Relaxed crystal structures

CaH2 (P63/mmc), relaxed in r2SCAN:
{"group": "P6_3/mmc", "cell": {"a": 3.798, "c": 5.334}, "sites": [["Ca", "2c", "1/3", "2/3", 0.25], ["H", "2a", 0, 0, 0], ["H", "2d", "1/3", "2/3", 0.75]]}

Ca2MgH6 (Fm-3m), relaxed in r2SCAN:
{"group": "Fm-3m", "cell": {"a": 7.295}, "sites": [["Ca", "8c", 0.25, 0.25, 0.25], ["Mg", "4a", 0, 0, 0], ["H", "24e", 0.2548, 0, 0]]}

Ca2BeH6 (Fm-3m), relaxed in r2SCAN:
{"group": "Fm-3m", "cell": {"a": 6.836}, "sites": [["Ca", "8c", 0.25, 0.25, 0.25], ["Be", "4a", 0, 0, 0], ["H", "24e", 0.2345, 0, 0]]}

LiCaH3 (P4/mbm), relaxed in r2SCAN:
{"group": "P4/mbm", "cell": {"a": 5.117, "c": 3.634}, "sites": [["Ca", "2c", 0, 0.5, 0.5], ["Li", "2a", 0, 0, 0], ["H", "2b", 0, 0, 0.5], ["H", "4g", 0.2775, 0.7775, 0]]}

LiCaH3 (I4/mcm), relaxed in r2SCAN:
{"group": "I4/mcm", "cell": {"a": 5.136, "c": 7.308}, "sites": [["Ca", "4b", 0, 0.5, 0.25], ["Li", "4c", 0, 0, 0], ["H", "4a", 0, 0, 0.25], ["H", "8h", 0.2928, 0.7928, 0]]}

Ca2MgH6 (I4/mmm), relaxed in r2SCAN:
{"group": "I4/mmm", "cell": {"a": 3.72, "c": 14.255}, "sites": [["Ca", "4e", 0, 0, 0.3388], ["Mg", "2a", 0, 0, 0], ["H", "4c", 0, 0.5, 0], ["H", "4e", 0, 0, 0.132], ["H", "4d", 0, 0.5, 0.25]]}

Ca2MgH6 (I4/mmm), relaxed in PBEsol:
{"group": "I4/mmm", "cell": {"a": 3.719, "c": 13.797}, "sites": [["Ca", "4e", 0, 0, 0.3391], ["Mg", "2a", 0, 0, 0], ["H", "4c", 0, 0.5, 0], ["H", "4d", 0, 0.5, 0.25], ["H", "4e", 0, 0, 0.1367]]}
